Relaxed structures from a DFT study of NH3 adsorbed on bare In0.5Ga0.5As(110)

They can include metastable forms and reference structures, such as a clean host or a free molecule. Learned potentials proposed many of the starting structures, and made any amorphous part.

A slab (As30Ga15H3In15N), relaxed in r2SCAN+rVV10 with the first 24 atoms held:
64
Lattice="10.1604 0 0 -0.0606 14.3474 0 0 0 26" pbc="T T F"
As 9.29 2.441 5
As 2.495 7.223 5.001
As 5.863 12.005 5.002
As 2.868 0.101 5.187
As 6.235 4.884 5.186
As 9.6 9.665 5.185
In 0.324 0.246 5.726
In 3.692 5.027 5.726
In 7.057 9.808 5.729
Ga 7.025 2.679 5.833
Ga 0.23 7.46 5.834
Ga 3.598 12.243 5.835
As 5.894 1.146 7.337
In 0.028 3.471 7.277
As 9.26 5.927 7.338
In 3.393 8.253 7.279
As 2.467 10.711 7.339
In 6.761 13.036 7.279
Ga 3.418 1.101 7.382
Ga 6.785 5.884 7.382
Ga -0.008 10.668 7.379
As 2.648 3.445 7.492
As 6.013 8.226 7.495
As 9.381 13.01 7.493
As 5.921 4.775 9.44
As 9.297 9.545 9.437
As 2.492 14.327 9.428
In 6.858 2.327 9.467
As 9.478 2.277 9.539
Ga 3.435 4.686 9.493
In 0.046 7.079 9.496
As 2.673 7.055 9.538
Ga 6.811 9.466 9.487
As 6.051 11.83 9.532
In 3.426 11.876 9.482
Ga 0.009 14.258 9.486
As 2.523 3.522 11.488
As 5.906 8.291 11.475
As 9.28 13.097 11.49
As 6.089 1.04 11.58
Ga 0.053 3.44 11.622
As 9.423 5.789 11.645
Ga 3.442 8.24 11.591
As 2.65 10.588 11.632
Ga 6.804 13.051 11.563
In 3.472 1.075 11.651
In 6.794 5.817 11.719
In 0.022 10.637 11.686
Ga 0.335 7.376 13.133
Ga 3.712 12.169 13.128
In 7.057 9.8 13.23
In 0.318 0.281 13.253
In 3.671 5.034 13.257
Ga 7.022 2.426 13.381
As 9.449 2.591 13.807
As 2.676 7.384 13.781
As 6.057 12.15 13.754
As 2.741 14.229 13.943
As 6.128 4.642 13.98
As 9.521 9.438 13.966
H 6.583 0.282 14.884
H 5.281 1.259 14.964
N 6.302 1.262 14.976
H 6.608 1.605 15.882
